Relaxed structures from a DFT study of an O vacancy in a stack of monoclinic HfO2(001) between TaN(001) electrodes

They can include metastable forms and reference structures, such as a clean host or a free molecule. Learned potentials proposed many of the starting structures, and made any amorphous part.

A periodic cell (Hf60N65O119Ta65), relaxed in r2SCAN:
309
Lattice="11.465 0 0 0.1213 11.555 0 -0.4724 -0.1275 27.6599" pbc="T T T"
N 3.851 3.57 0.01
Ta 5.313 8.23 0.005
N 7.375 8.994 0.029
Ta 2.707 10.204 0.041
Ta 6.748 11.22 0.006
Ta 11.322 0.109 0.086
Ta 8.793 2.343 0.059
Ta 1.749 3.233 0.098
Ta 5.955 3.809 0.107
Ta 10.255 4.702 0.143
Ta 7.635 6.771 0.052
Ta 0.94 7.466 0.14
Ta 9.679 9.309 0.114
N 9.232 11.525 0.106
N 8.105 4.439 0.175
N 0.956 5.238 0.159
Ta 3.141 5.771 0.234
N 3.085 7.964 0.245
Ta 6.188 1.679 1.982
Ta 5.807 6.423 2.034
Ta 9.968 7.348 2.04
Ta 4.603 10.735 2.044
Ta 2.143 0.7 2.139
Ta 10.69 2.687 2.064
Ta 0.285 9.769 2.056
Ta 9.236 0.062 2.218
N 11.382 0.521 2.177
N 8.395 2.048 2.193
N 1.463 3.04 2.203
Ta 3.604 3.73 2.203
N 5.999 3.995 2.223
N 10.354 4.996 2.23
N 7.967 6.636 2.17
N 5.132 8.543 2.177
Ta 7.367 8.842 2.228
N 2.471 9.995 2.201
N 6.904 11.111 2.151
N 4.097 1.462 2.304
Ta 8.222 4.21 2.345
Ta 1.15 5.303 2.309
N 3.887 5.839 2.255
N 0.605 7.574 2.312
Ta 2.767 7.695 2.285
N 9.498 9.504 2.314
N 4.652 10.516 4.239
N 1.945 0.997 4.314
N 6.347 1.822 4.286
N 10.923 2.602 4.321
N 3.933 3.545 4.335
Ta 10.129 4.544 4.309
N 8.072 5.013 4.29
Ta 7.782 7.023 4.303
N 9.991 7.34 4.311
N 7.463 9.254 4.292
N 0.447 9.762 4.272
N 8.774 0.046 4.404
Ta 11.129 0.442 4.378
Ta 8.554 2.186 4.4
Ta 1.718 3.291 4.364
Ta 6.207 3.946 4.354
N 0.656 5.178 4.353
Ta 3.369 5.801 4.386
N 5.605 6.243 4.353
N 3.012 8.052 4.409
Ta 5.354 8.416 4.364
Ta 9.742 9.606 4.429
Ta 2.551 10.371 4.354
Ta 4.225 1.211 4.507
Ta 0.768 7.346 4.482
Ta 6.688 11.232 4.466
Ta 8.176 4.321 6.287
N 10.357 4.67 6.429
Ta 1.041 5.211 6.446
N 8.014 6.679 6.438
Ta 7.273 8.792 6.367
N 0.195 0.684 6.481
Ta 2.309 0.825 6.505
Ta 10.566 2.486 6.538
N 1.476 3.053 6.49
Ta 3.599 3.88 6.483
N 5.991 4.059 6.524
N 3.8 6.014 6.541
Ta 10.133 6.916 6.511
Ta 2.699 7.816 6.52
N 0.566 8.008 6.508
N 5 8.477 6.512
N 9.484 9.3 6.532
Ta 0.142 10.069 6.458
N 2.468 10.133 6.48
Ta 4.733 10.636 6.505
Ta 8.991 0.024 6.611
Ta 6.288 1.614 6.583
N 4.188 1.889 6.592
N 8.356 2.226 6.647
Ta 5.82 6.361 6.629
N 7.029 10.997 6.557
Ta 11.172 0.524 8.548
N 8.149 4.459 8.501
Ta 10.185 4.979 8.533
Ta 3.028 5.851 8.545
Ta 0.603 7.234 8.512
Ta 4.331 0.919 8.583
Ta 1.92 3.213 8.585
N 3.88 3.831 8.619
Ta 6.043 4.239 8.645
Ta 7.73 6.628 8.641
Ta 5.433 8.354 8.593
N 7.402 8.857 8.577
Ta 9.609 9.491 8.613
N 0.153 9.809 8.625
Ta 2.145 10.378 8.575
N 4.739 10.369 8.62
N 2.087 1.019 8.671
Ta 8.487 1.938 8.737
N 9.903 7.171 8.656
Ta 6.916 11.091 8.659
N 10.514 2.739 8.771
N 0.947 5.091 8.762
N 2.637 8.126 8.752
N 6.312 1.774 8.87
N 5.469 6.232 8.941
N 9.112 11.512 8.964
O 0.03 1.269 10.641
O 10.073 5.039 10.578
O 0.421 7.407 10.648
O 9.492 8.939 10.649
O 1.758 10.203 10.638
O 4.216 0.088 10.703
O 2.377 3.09 10.672
O 6.364 4.208 10.743
O 3.124 6.168 10.692
O 5.174 8.225 10.656
O 6.887 10.688 10.676
O 7.74 6.698 10.849
Hf 2.262 8.152 10.826
Hf 10.514 3.096 11
Hf 5.797 6.223 11.178
Hf 9.938 6.955 11.444
Hf 3.41 1.626 11.557
Hf 5.107 10.006 11.632
Hf 7.185 2.577 11.686
Hf 8.442 10.107 11.831
Hf 2.512 4.703 11.947
Hf 0.545 11.349 11.89
O 5.218 2.191 12.182
O 0.538 4.337 12.219
O 9.987 11.272 12.182
O 3.359 9.026 12.313
O 9.18 2.79 12.602
O 4.544 5.158 12.721
O 2.188 0.506 12.754
O 6.727 9.626 12.948
O 7.545 0.629 12.998
O 9.724 5.517 13.11
O 3.007 3.003 13.21
O 9.036 8.392 13.152
O 0.842 9.723 13.167
O 6.914 3.63 13.458
O 2.196 6.02 13.501
O 4.624 10.892 13.47
O -0.05 1.211 13.553
Hf 9.409 0.929 13.947
Hf 0.149 5.56 13.92
Hf 4.939 3.275 14.019
Hf 2.726 10.107 14.004
Hf 7.2 7.871 14.099
Hf 8.641 4.278 14.324
Hf 4.061 6.52 14.337
Hf 10.9 8.76 14.292
Hf 6.385 11.252 14.443
Hf 1.63 1.926 14.459
O 9.875 10.604 14.686
O 0.77 3.734 14.841
O 7.674 6.05 14.76
O 3.248 8.364 14.83
O 5.432 1.532 14.887
O 9.489 2.555 15.324
O 0.359 7.168 15.332
O 2.583 0.241 15.382
O 4.953 4.877 15.361
O 7.231 9.516 15.419
O 10.26 5.092 15.649
O 5.734 7.431 15.649
O 7.945 0.508 15.66
O 3.401 2.801 15.742
O 1.209 9.704 15.661
O 9.789 8.479 16.114
O 7.511 3.914 16.183
O 2.984 6.203 16.174
O 5.264 10.862 16.202
O 0.639 1.61 16.269
Hf 11.181 3.421 16.614
Hf 6.604 5.709 16.609
Hf 2.058 8.019 16.573
Hf 8.963 10.342 16.572
Hf 4.273 1.135 16.662
Hf 7.997 2.135 17.03
Hf 10.333 6.724 16.99
Hf 5.791 9.064 17.032
Hf 1.259 11.325 17.01
Hf 3.437 4.441 17.056
O 10.699 11.093 17.325
O 8.329 6.395 17.405
O 3.789 8.712 17.431
O 6.016 1.754 17.515
O 1.45 4.082 17.475
O 0.759 7.006 17.943
O 3.001 0.089 18.005
O 9.894 2.38 18.004
O 5.343 4.704 18.017
O 7.677 9.325 17.959
O 1.51 9.464 18.223
O 8.308 0.244 18.251
O 10.632 4.836 18.272
O 6.078 7.161 18.31
O 3.762 2.562 18.379
O 9.969 7.682 18.837
O 5.418 10.135 18.844
O 0.756 0.796 18.923
O 7.645 3.17 18.884
O 3.075 5.487 18.864
Hf 10.215 0.504 19.207
Hf 7.972 7.423 19.232
Hf 3.41 9.773 19.192
Hf 5.647 2.843 19.325
Hf 1.057 5.163 19.261
Hf 0.248 8.43 19.583
Hf 7.148 10.827 19.603
Hf 2.46 1.588 19.719
Hf 9.4 3.824 19.669
Hf 4.811 6.122 19.698
O 10.588 10.132 19.819
O 8.46 5.619 20.086
O 3.968 7.971 20.069
O 6.211 1.114 20.217
O 1.57 3.422 20.19
O 1.18 6.799 20.531
O 7.99 9.121 20.493
O 3.515 11.446 20.594
O 10.286 2.143 20.66
O 5.709 4.462 20.675
O 1.95 9.366 20.745
O 8.715 0.108 20.854
O 10.982 4.735 20.895
O 6.523 6.993 20.999
O 4.199 2.449 21.077
O 1.501 1.318 21.549
O 3.638 5.764 21.503
O 10.688 8.115 21.5
O 6.104 10.542 21.476
O 8.268 3.439 21.616
Hf 9.71 9.862 21.737
Hf 2.75 7.618 21.769
Hf 0.43 3.066 21.933
Hf 7.395 5.248 21.898
Hf 5.119 0.811 22.033
O 0.039 10.844 22.138
Hf 2.126 10.98 22.12
Hf 6.452 8.736 22.155
Hf 8.721 1.576 22.265
Hf 10.837 6.282 22.432
Hf 4.214 4.124 22.5
O 4.518 8.171 22.746
O 8.897 6.008 22.962
O 8.313 8.907 22.979
O 6.839 1.359 23.089
O 2.258 3.412 23.072
O 1.502 6.696 23.204
O 2.279 9.119 23.245
O 3.996 11.178 23.194
O 5.922 5.043 23.291
O 10.447 2.015 23.357
O 0.001 4.511 23.374
O 9.177 11.294 23.429
O 4.543 2.219 23.736
O 1.577 0.44 24.046
Hf -0.389 -0.059 24.083
O 6.155 9.459 24.08
O 10.81 7.1 24.305
O 3.587 5.072 24.375
Hf 4.102 9.384 24.4
O -0.301 9.635 24.51
Hf 1.591 5.029 24.567
Hf 7.96 10.115 24.646
Hf 2.721 1.886 24.715
Hf 1.063 8.275 24.719
Hf 6.13 1.845 25.22
Hf 5.317 5.793 25.33
Hf 10.198 2.739 25.53
O 1.23 3.133 25.53
Hf 9.225 6.701 25.452
O 8.223 2.248 25.567
O 7.228 6.417 25.566
O 4.586 7.775 25.56
O 6.766 11.405 25.619
O 5.736 3.795 25.722
O 9.856 4.744 25.678
O 8.905 8.816 25.721
O 2.429 9.533 25.671
O 10.639 0.668 25.819
O 1.462 6.568 25.91
N 0.011 9.427 27.439
N 6.094 1.659 27.465
N 5.023 5.867 27.507
N 9.494 6.86 27.545
N 4.33 10.437 27.474
N 1.552 0.771 27.629
Ta 3.806 1.195 27.602
N 10.548 2.516 27.587

A periodic cell (Hf60N65O119Ta65), relaxed in HSE06:
309
Lattice="11.465 0 0 0.1213 11.555 0 -0.4724 -0.1275 27.6599" pbc="T T T"
Ta 8.796 2.406 0.05
N 3.783 3.617 0.005
Ta 7.698 6.672 0.046
Ta 5.365 8.215 0.042
N 7.349 8.9 0.008
Ta 6.78 11.308 0.026
Ta 11.224 0.158 0.137
Ta 1.743 3.091 0.142
Ta 5.849 3.834 0.099
Ta 10.312 4.685 0.136
Ta 9.424 9.143 0.117
Ta 2.78 10.18 0.081
N 9.17 11.473 0.088
N 8.115 4.443 0.187
N 0.967 5.223 0.191
Ta 0.845 7.555 0.161
Ta 3.034 5.87 0.266
N 3.072 8.03 0.258
Ta 6.19 1.661 1.993
Ta 5.807 6.414 2.033
Ta 9.966 7.306 2.035
Ta 2.108 0.711 2.13
Ta 10.67 2.698 2.071
Ta 0.269 9.855 2.121
Ta 4.578 10.713 2.073
Ta 9.243 0.028 2.167
N 8.408 2.035 2.169
N 1.455 3.035 2.233
Ta 3.583 3.765 2.201
N 5.987 3.985 2.201
N 10.339 4.985 2.236
N 7.957 6.638 2.177
N 5.098 8.533 2.187
N 2.452 10.022 2.244
N 6.89 11.088 2.156
N 11.367 0.565 2.258
N 4.07 1.447 2.271
Ta 8.21 4.215 2.35
Ta 1.133 5.295 2.334
N 3.885 5.872 2.252
N 0.592 7.6 2.323
Ta 2.734 7.719 2.295
Ta 7.34 8.858 2.259
N 9.524 9.463 2.307
N 1.968 0.965 4.309
N 6.334 1.838 4.259
N 10.877 2.583 4.32
N 3.923 3.551 4.324
Ta 10.1 4.542 4.323
N 8.05 5.016 4.282
N 5.61 6.25 4.344
Ta 7.771 7.024 4.299
N 9.976 7.314 4.307
Ta 5.356 8.426 4.345
N 7.451 9.258 4.317
N 0.437 9.751 4.311
N 4.637 10.506 4.257
N 8.791 0.024 4.355
Ta 11.118 0.428 4.434
Ta 8.534 2.175 4.378
Ta 1.714 3.298 4.377
Ta 6.198 3.948 4.355
N 0.604 5.155 4.358
Ta 3.388 5.817 4.379
N 3.015 8.04 4.4
Ta 9.721 9.578 4.448
Ta 2.518 10.36 4.405
Ta 4.238 1.204 4.471
Ta 0.737 7.336 4.489
Ta 6.683 11.25 4.48
Ta 8.168 4.315 6.271
N 10.342 4.633 6.429
Ta 1.036 5.184 6.428
N 7.999 6.67 6.43
Ta 7.279 8.78 6.366
N 0.267 0.655 6.485
Ta 2.345 0.804 6.494
Ta 6.303 1.618 6.537
Ta 10.579 2.429 6.533
N 1.485 3.034 6.474
Ta 3.596 3.859 6.479
N 5.997 4.054 6.505
N 3.799 5.998 6.532
Ta 10.118 6.904 6.517
Ta 2.683 7.799 6.5
N 0.55 7.998 6.506
N 5.001 8.445 6.504
N 9.473 9.284 6.526
Ta 0.107 10.061 6.463
N 2.455 10.118 6.501
Ta 4.76 10.599 6.5
Ta 8.975 0.005 6.582
N 4.203 1.881 6.559
N 8.372 2.223 6.636
Ta 5.814 6.354 6.626
N 7.011 10.982 6.561
Ta 11.209 0.52 8.526
Ta 4.353 0.904 8.544
N 8.151 4.455 8.484
Ta 10.178 4.97 8.512
Ta 3.016 5.831 8.52
Ta 0.611 7.209 8.494
Ta 1.94 3.184 8.557
N 3.893 3.819 8.604
Ta 6.046 4.251 8.617
Ta 7.729 6.608 8.637
Ta 5.44 8.335 8.581
N 7.405 8.838 8.563
Ta 9.616 9.488 8.59
N 0.164 9.822 8.617
N 4.71 10.343 8.63
Ta 2.18 10.373 8.569
Ta 6.884 11.059 8.648
N 2.109 1.012 8.662
Ta 8.483 1.904 8.703
N 0.935 5.063 8.738
N 9.908 7.148 8.663
N 2.628 8.1 8.728
N 6.331 1.728 8.824
N 10.49 2.715 8.757
N 5.469 6.228 8.919
N 9.09 11.491 8.91
O 0.041 1.26 10.627
O 10.079 5.022 10.565
O 0.435 7.401 10.618
O 5.168 8.215 10.64
O 9.498 8.942 10.631
O 1.784 10.191 10.62
O 4.256 0.122 10.685
O 2.422 3.074 10.661
O 6.361 4.194 10.717
O 3.122 6.154 10.672
O 6.898 10.669 10.659
O 7.746 6.686 10.83
Hf 2.277 8.133 10.804
Hf 10.501 3.077 10.962
Hf 5.808 6.215 11.146
Hf 9.948 6.947 11.404
Hf 3.422 1.618 11.57
Hf 5.109 10.006 11.605
Hf 7.19 2.584 11.684
Hf 8.448 10.098 11.825
Hf 2.519 4.691 11.931
Hf 0.554 11.339 11.873
O 5.232 2.195 12.189
O 0.554 4.33 12.21
O 10 11.258 12.176
O 3.365 9.026 12.297
O 9.177 2.782 12.587
O 2.19 0.499 12.745
O 4.542 5.147 12.713
O 6.723 9.622 12.933
O 7.56 0.613 12.987
O 9.735 5.512 13.097
O 9.033 8.399 13.138
O 3.017 2.991 13.208
O 0.853 9.733 13.167
O 6.925 3.636 13.446
O 4.631 10.9 13.441
O -0.042 1.206 13.534
O 2.207 6.012 13.485
Hf 9.421 0.929 13.932
Hf 0.16 5.562 13.898
Hf 4.949 3.281 14.014
Hf 2.74 10.105 13.991
Hf 7.202 7.874 14.089
Hf 8.651 4.287 14.318
Hf 4.065 6.519 14.325
Hf 10.906 8.759 14.279
Hf 6.388 11.256 14.429
Hf 1.628 1.927 14.451
O 9.887 10.606 14.681
O 0.778 3.734 14.839
O 7.684 6.057 14.758
O 3.258 8.362 14.822
O 5.44 1.534 14.883
O 9.491 2.559 15.312
O 0.363 7.172 15.328
O 2.584 0.248 15.372
O 4.959 4.884 15.355
O 7.232 9.523 15.405
O 7.956 0.508 15.647
O 10.273 5.093 15.638
O 5.748 7.433 15.644
O 3.416 2.805 15.738
O 1.23 9.703 15.657
O 9.792 8.479 16.094
O 7.519 3.918 16.171
O 2.991 6.204 16.161
O 5.264 10.863 16.181
O 0.639 1.61 16.254
Hf 11.188 3.424 16.602
Hf 6.614 5.711 16.6
Hf 2.069 8.018 16.564
Hf 8.971 10.341 16.555
Hf 4.28 1.135 16.651
Hf 7.999 2.138 17.02
Hf 10.34 6.728 16.982
Hf 5.793 9.069 17.023
Hf 1.264 11.326 17.002
Hf 3.44 4.444 17.053
O 10.705 11.093 17.321
O 8.339 6.401 17.401
O 3.796 8.715 17.429
O 6.021 1.757 17.512
O 1.456 4.082 17.477
O 0.765 7.013 17.945
O 7.677 9.335 17.946
O 3.003 0.094 17.995
O 9.894 2.391 17.995
O 5.342 4.713 18.012
O 8.319 0.249 18.239
O 1.522 9.469 18.221
O 10.644 4.842 18.261
O 6.091 7.163 18.305
O 3.773 2.564 18.375
O 9.976 7.703 18.818
O 5.422 10.145 18.827
O 0.761 0.812 18.903
O 7.65 3.177 18.868
O 3.08 5.495 18.856
Hf 10.223 0.514 19.189
Hf 7.983 7.434 19.219
Hf 3.417 9.78 19.184
Hf 5.656 2.854 19.316
Hf 1.065 5.17 19.255
Hf 0.253 8.441 19.584
Hf 7.149 10.842 19.59
Hf 2.463 1.595 19.712
Hf 9.402 3.836 19.661
Hf 4.817 6.131 19.693
O 10.609 10.152 19.822
O 8.466 5.629 20.081
O 3.975 7.977 20.068
O 6.217 1.126 20.212
O 1.579 3.429 20.194
O 1.17 6.803 20.546
O 7.987 9.136 20.478
O 3.507 11.454 20.585
O 10.288 2.152 20.653
O 5.718 4.475 20.669
O 1.964 9.365 20.746
O 8.725 0.118 20.845
O 10.986 4.734 20.88
O 6.54 7.004 20.995
O 4.212 2.458 21.075
O 1.491 1.315 21.534
O 3.647 5.771 21.496
O 10.676 8.125 21.479
O 6.104 10.555 21.455
O 8.277 3.448 21.604
Hf 9.711 9.878 21.723
Hf 2.767 7.626 21.77
Hf 0.43 3.066 21.92
Hf 7.409 5.259 21.891
Hf 5.13 0.82 22.026
Hf 6.461 8.755 22.14
Hf 2.131 10.983 22.123
O 0.048 10.813 22.173
Hf 8.731 1.586 22.26
Hf 10.867 6.299 22.413
Hf 4.227 4.137 22.503
O 4.535 8.182 22.741
O 8.922 6.011 22.953
O 8.312 8.943 22.967
O 6.85 1.369 23.081
O 2.271 3.4 23.087
O 1.53 6.709 23.217
O 3.997 11.192 23.182
O 0.038 4.532 23.344
O 5.929 5.052 23.284
O 2.3 9.126 23.251
O 10.447 2.027 23.359
O 9.196 11.296 23.424
O 4.555 2.233 23.729
O 1.577 0.467 24.037
Hf -0.38 -0.07 24.108
O 6.165 9.496 24.058
O 10.835 7.117 24.282
O 3.59 5.079 24.375
Hf 4.122 9.392 24.395
Hf 1.592 5.042 24.571
O -0.255 9.646 24.6
Hf 7.958 10.139 24.647
Hf 2.714 1.921 24.692
Hf 1.1 8.277 24.746
Hf 6.127 1.872 25.225
Hf 5.323 5.818 25.336
Hf 9.246 6.684 25.416
Hf 10.191 2.726 25.549
O 1.244 3.145 25.546
O 6.631 -0.117 25.614
O 8.209 2.276 25.571
O 7.254 6.371 25.564
O 4.621 7.791 25.561
O 5.719 3.818 25.74
O 9.903 4.743 25.677
O 8.85 8.775 25.689
O 2.481 9.542 25.68
O 10.581 0.652 25.821
O 1.454 6.562 25.936
N 6.087 1.717 27.47
N 5.03 5.891 27.507
N 9.527 6.848 27.517
N 4.365 10.516 27.514
N 1.561 0.788 27.615
Ta 3.828 1.244 27.625
N 10.551 2.461 27.6
N -0.13 9.552 27.57
